Relaxed point defects in SrBi2Se4 (R-3m)

Each is one defect in a periodic cell, named by the atoms that it adds and removes. Nearby atoms may have rearranged, and its site needn't be the most stable one. Unless it was free, the lattice is the bulk crystal's, which may come from another functional.

Sr in place of one Se atom (Bi14Se27Sr8, charge -2), loosely relaxed in r2SCAN+rVV10:
49
Lattice="-10.5631 3.6592 0 -2.1126 10.9775 0 0 -4.8789 -13.3602" pbc="T T T"
Sr -2.116 -1.192 -13.351
Sr -6.33 -1.25 -13.311
Sr -8.547 2.401 -13.313
Sr -4.251 2.423 -13.343
Sr -10.534 6.166 -13.336
Se -8.465 -0.037 -11.558
Se -6.429 3.553 -11.595
Se -2.147 3.668 -11.61
Se -10.625 3.776 -11.586
Se -8.303 7.246 -11.633
Se -4.225 7.348 -11.637
Se -4.233 0.008 -11.542
Bi -8.474 4.872 -9.663
Bi -6.373 1.303 -9.6
Bi -2.091 1.305 -9.625
Bi -4.15 5.087 -9.574
Bi -6.364 8.549 -9.617
Bi -10.65 1.032 -9.493
Bi -10.618 8.644 -9.461
Se -2.123 -1.171 -8.141
Se -8.508 2.443 -8.126
Se -4.221 2.59 -8.143
Se -10.548 6.118 -8.103
Se -6.344 6.113 -8.124
Se -8.412 9.795 -8.106
Sr -2.118 6.036 -6.989
Se -4.218 -0.03 -5.278
Se -10.553 3.626 -5.286
Se -6.304 3.659 -5.262
Se -8.465 7.305 -5.292
Se -2.126 3.627 -5.18
Se -4.21 7.317 -5.211
Se -10.54 10.933 -5.218
Bi -2.085 1.092 -3.765
Bi -8.443 4.878 -3.803
Bi -6.234 1.279 -3.742
Bi -4.262 4.878 -3.668
Bi -10.533 8.494 -3.695
Bi -6.431 8.549 -3.746
Bi -2.068 8.566 -3.713
Se -4.218 2.391 -1.878
Se -8.407 2.466 -1.892
Se -10.584 6.062 -1.879
Se -2.096 6.12 -1.856
Se -8.432 9.73 -1.881
Se -4.201 9.711 -1.91
Se -6.368 6.091 -1.842
Sr -6.286 10.882 -0.002
Sr -12.662 14.617 -0.001

Sr in place of one Se atom (Bi14Se27Sr8, charge +3, atomic moments summing to 0.5 μB), loosely relaxed in r2SCAN+rVV10:
49
Lattice="-10.5631 3.6592 0 -2.1126 10.9775 0 0 -4.8789 -13.3602" pbc="T T T"
Sr -10.549 -1.217 -13.354
Se -8.421 0.037 -11.517
Se -4.229 0.012 -11.465
Se -10.549 3.636 -11.469
Se -2.101 3.614 -11.535
Se -6.343 3.687 -11.474
Se -8.491 7.312 -11.471
Se -4.258 7.337 -11.522
Bi -4.33 4.804 -9.77
Bi -10.562 1.403 -9.729
Bi -10.426 8.49 -9.747
Bi -6.358 1.157 -9.551
Bi -2.16 1.296 -9.551
Bi -8.437 4.903 -9.451
Bi -6.258 8.564 -9.548
Se -2.052 -1.204 -8.081
Se -8.502 2.432 -8.07
Se -4.234 2.516 -8.088
Se -6.254 6.092 -8.081
Se -10.56 6.191 -8.068
Se -8.477 9.734 -8.085
Sr -2.131 6.06 -6.998
Se -4.237 -0.015 -5.321
Se -10.565 3.608 -5.304
Se -6.331 3.665 -5.316
Se -8.486 7.309 -5.308
Se -2.134 3.644 -5.234
Se -4.212 7.303 -5.241
Se -10.592 10.938 -5.241
Bi -2.087 1.055 -3.769
Bi -6.243 1.317 -3.782
Bi -8.454 4.874 -3.812
Bi -6.469 8.578 -3.782
Bi -4.279 4.88 -3.708
Bi -10.557 8.469 -3.708
Bi -2.08 8.563 -3.705
Se -8.425 2.443 -1.862
Se -4.255 2.417 -1.893
Se -10.572 6.075 -1.862
Se -6.343 6.113 -1.883
Se -2.117 6.08 -1.854
Se -8.413 9.75 -1.889
Se -4.234 9.783 -1.869
Sr -10.563 10.966 -0.059
Sr -6.33 3.687 -0.012
Sr -2.141 3.653 -0.016
Sr -8.445 7.306 -0.049
Sr -4.229 7.3 -0.016
Sr -6.341 10.992 -0.019

Sr in place of one Se atom (Bi14Se27Sr8, charge +1, atomic moments summing to 0.7 μB), relaxed in r2SCAN+rVV10:
49
Lattice="-10.5631 3.6592 0 -2.1126 10.9775 0 0 -4.8789 -13.3602" pbc="T T T"
Sr -6.329 -1.208 -13.349
Sr -2.121 -1.213 -13.317
Sr -4.263 2.445 -13.321
Sr -6.344 6.08 -13.316
Se -8.459 0.001 -11.56
Se -6.456 3.609 -11.564
Se -10.578 3.77 -11.551
Se -4.234 0.011 -11.509
Se -2.101 3.648 -11.547
Se -8.442 7.329 -11.522
Se -4.231 7.317 -11.527
Bi -10.525 8.622 -9.749
Bi -10.432 1.159 -9.612
Bi -2.047 1.22 -9.585
Bi -6.304 1.263 -9.578
Bi -8.431 4.887 -9.607
Bi -4.152 4.855 -9.611
Bi -6.273 8.54 -9.555
Se -2.02 -1.265 -8.095
Se -8.432 2.471 -8.085
Se -4.206 2.46 -8.089
Se -6.272 6.099 -8.097
Se -10.557 6.204 -8.123
Se -8.478 9.775 -8.125
Sr -2.155 6.064 -6.964
Se -4.245 -0.023 -5.325
Se -10.571 3.602 -5.303
Se -6.324 3.672 -5.305
Se -8.512 7.314 -5.305
Se -2.15 3.626 -5.204
Se -4.242 7.304 -5.205
Se -10.58 10.954 -5.221
Bi -2.097 1.059 -3.768
Bi -6.243 1.309 -3.777
Bi -8.457 4.871 -3.812
Bi -6.486 8.576 -3.774
Bi -4.274 4.886 -3.68
Bi -10.577 8.483 -3.703
Bi -2.092 8.55 -3.701
Se -4.244 2.404 -1.876
Se -8.432 2.462 -1.882
Se -10.605 6.068 -1.887
Se -6.367 6.114 -1.869
Se -8.427 9.754 -1.905
Se -4.256 9.768 -1.886
Se -2.132 6.1 -1.835
Sr -8.525 7.314 -0.014
Sr -10.553 11.011 -0.021
Sr -2.132 10.972 -0.001

Bi in place of one Se atom (Bi15Se27Sr7, charge -1), relaxed in r2SCAN+rVV10:
49
Lattice="-10.5631 3.6592 0 -2.1126 10.9775 0 0 -4.8789 -13.3602" pbc="T T T"
Sr -6.339 -1.23 -13.35
Sr -4.235 2.429 -13.358
Sr -2.104 -1.209 -13.349
Sr -2.119 6.103 -13.344
Se -6.404 3.592 -11.589
Se -10.591 3.764 -11.593
Se -8.366 7.285 -11.597
Se -8.464 -0.008 -11.53
Se -4.232 0 -11.531
Se -2.136 3.671 -11.541
Se -4.224 7.327 -11.537
Bi -8.452 4.882 -9.665
Bi -6.351 1.241 -9.615
Bi -2.092 1.237 -9.617
Bi -6.346 8.524 -9.62
Bi -10.564 1.201 -9.492
Bi -4.206 4.899 -9.505
Bi -10.58 8.565 -9.492
Se -2.133 -1.174 -8.093
Se -4.23 2.436 -8.091
Se -8.418 2.493 -8.092
Se -10.536 6.08 -8.093
Se -6.371 6.118 -8.096
Se -8.41 9.785 -8.092
Bi -2.11 6.118 -7.622
Se -4.24 -0.022 -5.3
Se -10.573 3.629 -5.311
Se -6.337 3.645 -5.302
Se -2.124 3.609 -5.277
Se -8.469 7.311 -5.311
Se -4.268 7.305 -5.278
Se -10.537 10.971 -5.281
Bi -6.31 1.223 -3.781
Bi -2.113 1.184 -3.79
Bi -8.451 4.868 -3.812
Bi -4.238 4.864 -3.772
Bi -10.555 8.528 -3.781
Bi -6.377 8.536 -3.788
Bi -2.117 8.537 -3.788
Se -4.198 2.433 -1.859
Se -8.456 2.473 -1.894
Se -10.578 6.086 -1.891
Se -6.349 6.082 -1.875
Se -2.105 6.107 -1.874
Se -4.194 9.726 -1.884
Se -8.459 9.763 -1.876
Sr -8.505 7.304 -0.006
Sr -6.3 10.934 -0.011
Sr -10.561 11.038 -0.01

Bi in place of one Sr atom (Bi33Se64Sr15, charge +1), relaxed in r2SCAN+rVV10:
112
Lattice="8.4505 -4.8789 -13.3602 0 9.7578 -13.3602 8.4505 4.8789 13.3602" pbc="T T T"
Se 8.451 4.876 -21.398
Se 8.453 2.423 -18.65
Se 6.332 6.105 -18.652
Se 10.582 6.111 -18.646
Bi 8.452 0.011 -17.165
Bi 4.239 7.309 -17.168
Bi 12.666 7.309 -17.162
Bi 6.328 3.65 -17.135
Bi 10.576 3.649 -17.135
Bi 8.451 7.331 -17.134
Se 8.454 -2.524 -15.17
Se 6.343 1.216 -15.222
Se 10.564 1.217 -15.222
Se 4.226 4.884 -15.223
Se 8.454 4.879 -15.221
Se 12.681 4.883 -15.222
Se 6.336 8.539 -15.222
Se 10.571 8.539 -15.222
Se 2.045 8.581 -15.176
Se 14.867 8.583 -15.163
Sr 6.345 -1.232 -13.362
Sr 4.226 2.439 -13.362
Sr 8.451 2.439 -13.353
Sr 2.108 6.11 -13.363
Sr 6.34 6.097 -13.353
Sr 10.565 6.098 -13.353
Se 8.448 -0.008 -11.492
Se 6.335 3.656 -11.488
Se 10.564 3.657 -11.488
Se 4.22 7.319 -11.493
Se 8.451 7.319 -11.489
Se 12.68 7.319 -11.49
Bi 6.339 1.228 -9.566
Bi 10.559 1.229 -9.568
Bi 4.233 4.878 -9.568
Bi 8.451 4.881 -9.556
Bi 12.669 4.879 -9.567
Bi 6.343 8.533 -9.568
Bi 10.559 8.534 -9.566
Bi 8.447 -2.434 -9.546
Bi 2.119 8.533 -9.548
Bi 14.785 8.538 -9.545
Se 6.329 -1.225 -8.054
Se 10.564 -1.225 -8.062
Se 4.22 2.437 -8.063
Se 8.448 2.435 -8.056
Se 12.676 2.436 -8.063
Se 2.107 6.094 -8.057
Se 6.333 6.099 -8.056
Se 10.564 6.099 -8.056
Se 14.793 6.095 -8.058
Se 4.223 9.76 -8.061
Se 8.449 9.759 -8.064
Se 12.675 9.764 -8.054
Se 4.228 -0.008 -5.31
Se 8.453 -0.002 -5.3
Se 12.679 -0.003 -5.303
Se 2.109 3.662 -5.307
Se 6.338 3.658 -5.308
Se 10.569 3.658 -5.308
Se 14.796 3.663 -5.307
Se 4.226 7.322 -5.301
Se 8.454 7.322 -5.308
Se 12.682 7.32 -5.301
Se 6.339 10.982 -5.302
Se 10.574 10.982 -5.31
Bi 2.118 1.219 -3.819
Bi 6.343 1.223 -3.798
Bi 10.559 1.224 -3.796
Bi 14.784 1.223 -3.816
Bi 4.233 4.878 -3.797
Bi 8.451 4.877 -3.807
Bi 12.669 4.879 -3.797
Bi 6.343 8.529 -3.796
Bi 10.563 8.528 -3.798
Bi 8.456 12.191 -3.818
Se 4.222 2.438 -1.874
Se 8.451 2.438 -1.875
Se 12.682 2.438 -1.871
Se 6.338 6.1 -1.875
Se 10.567 6.101 -1.876
Se 8.454 9.765 -1.873
Bi 0 0 -0.001
Sr 4.214 0.001 -0.003
Sr 8.451 0 -0.002
Sr 12.689 -0.001 -0.002
Sr 2.108 3.648 -0.002
Sr 6.337 3.658 -0.01
Sr 10.562 3.66 -0.011
Sr 4.226 7.318 -0.002
Sr 8.451 7.318 -0.011
Sr 6.344 10.988 -0.002
Se 2.036 1.174 1.799
Se 14.86 1.175 1.81
Se 8.449 12.28 1.806
Se 6.331 1.218 1.858
Se 10.567 1.218 1.857
Se 4.222 4.874 1.859
Se 8.448 4.877 1.857
Se 12.676 4.873 1.858
Se 6.338 8.54 1.858
Se 10.559 8.541 1.858
Bi 4.237 2.447 3.798
Bi 8.451 2.425 3.77
Bi 12.663 2.448 3.804
Bi 6.326 6.108 3.771
Bi 10.575 6.107 3.771
Bi 8.451 9.745 3.801
Se 6.322 3.646 5.282
Se 10.571 3.651 5.288
Se 8.45 7.333 5.286
Se 8.452 4.881 8.034

One Sr vacancy (Bi32Se64Sr15, charge -2), relaxed in r2SCAN+rVV10:
111
Lattice="8.4505 -4.8789 -13.3602 0 9.7578 -13.3602 8.4505 4.8789 13.3602" pbc="T T T"
Se 8.453 4.883 -21.409
Se 6.365 6.082 -18.651
Se 8.454 2.467 -18.648
Se 10.543 6.082 -18.65
Bi 6.366 3.672 -17.17
Bi 10.54 3.672 -17.171
Bi 8.453 7.286 -17.171
Bi 8.453 -0.069 -17.106
Bi 4.169 7.351 -17.107
Bi 12.738 7.352 -17.105
Se 8.455 -2.435 -15.32
Se 2.118 8.542 -15.324
Se 14.791 8.542 -15.32
Se 6.343 1.184 -15.199
Se 10.569 1.185 -15.2
Se 4.197 4.903 -15.201
Se 8.458 4.884 -15.203
Se 12.717 4.904 -15.2
Se 6.312 8.562 -15.201
Se 10.603 8.564 -15.199
Sr 6.39 -1.308 -13.367
Sr 4.228 2.441 -13.369
Sr 8.453 2.422 -13.365
Sr 6.325 6.107 -13.364
Sr 10.581 6.108 -13.364
Sr 2.064 6.188 -13.37
Se 8.448 -0.017 -11.506
Se 6.34 3.657 -11.515
Se 10.557 3.658 -11.515
Se 4.211 7.322 -11.507
Se 8.448 7.31 -11.514
Se 12.685 7.321 -11.505
Bi 8.452 -2.462 -9.59
Bi 6.327 1.206 -9.578
Bi 10.575 1.204 -9.577
Bi 4.203 4.884 -9.578
Bi 8.451 4.882 -9.584
Bi 12.701 4.882 -9.578
Bi 2.089 8.56 -9.595
Bi 6.327 8.56 -9.578
Bi 10.576 8.56 -9.576
Bi 14.817 8.556 -9.592
Se 6.332 -1.213 -8.068
Se 10.57 -1.213 -8.067
Se 4.217 2.437 -8.075
Se 8.451 2.437 -8.082
Se 12.685 2.436 -8.075
Se 2.114 6.095 -8.071
Se 6.335 6.103 -8.082
Se 10.568 6.102 -8.082
Se 14.789 6.093 -8.069
Se 4.233 9.764 -8.068
Se 8.451 9.77 -8.074
Se 12.67 9.763 -8.067
Se 4.234 -0.005 -5.303
Se 8.453 -0.01 -5.295
Se 12.672 -0.004 -5.303
Se 2.115 3.667 -5.302
Se 6.336 3.657 -5.289
Se 10.57 3.656 -5.288
Se 14.791 3.665 -5.301
Se 4.219 7.323 -5.295
Se 8.453 7.323 -5.289
Se 12.687 7.322 -5.294
Se 6.333 10.974 -5.304
Se 10.572 10.973 -5.304
Bi 2.09 1.203 -3.781
Bi 6.328 1.198 -3.795
Bi 10.578 1.199 -3.794
Bi 14.815 1.202 -3.779
Bi 4.204 4.876 -3.794
Bi 8.453 4.877 -3.789
Bi 12.702 4.875 -3.794
Bi 6.329 8.557 -3.795
Bi 10.576 8.556 -3.795
Bi 8.452 12.223 -3.781
Se 4.219 2.438 -1.87
Se 8.456 2.448 -1.86
Se 12.694 2.437 -1.868
Se 6.346 6.102 -1.86
Se 10.565 6.102 -1.86
Se 8.456 9.777 -1.87
Sr 4.126 0 -0.01
Sr 8.452 0 -0.007
Sr 12.779 0.001 -0.005
Sr 2.062 3.571 -0.009
Sr 6.323 3.651 -0.012
Sr 10.58 3.651 -0.012
Sr 4.226 7.319 -0.009
Sr 8.452 7.337 -0.013
Sr 6.39 11.067 -0.008
Se 6.3 1.195 1.827
Se 10.592 1.196 1.827
Se 4.186 4.856 1.825
Se 8.447 4.876 1.828
Se 12.708 4.857 1.826
Se 6.333 8.574 1.824
Se 10.563 8.575 1.824
Se 2.114 1.217 1.945
Se 14.786 1.218 1.949
Se 8.449 12.194 1.945
Bi 4.167 2.409 3.734
Bi 12.734 2.409 3.735
Bi 8.451 9.828 3.734
Bi 8.452 2.473 3.8
Bi 6.363 6.089 3.797
Bi 10.54 6.087 3.797
Se 6.361 3.678 5.279
Se 10.54 3.678 5.281
Se 8.45 7.293 5.277
Se 8.452 4.878 8.039
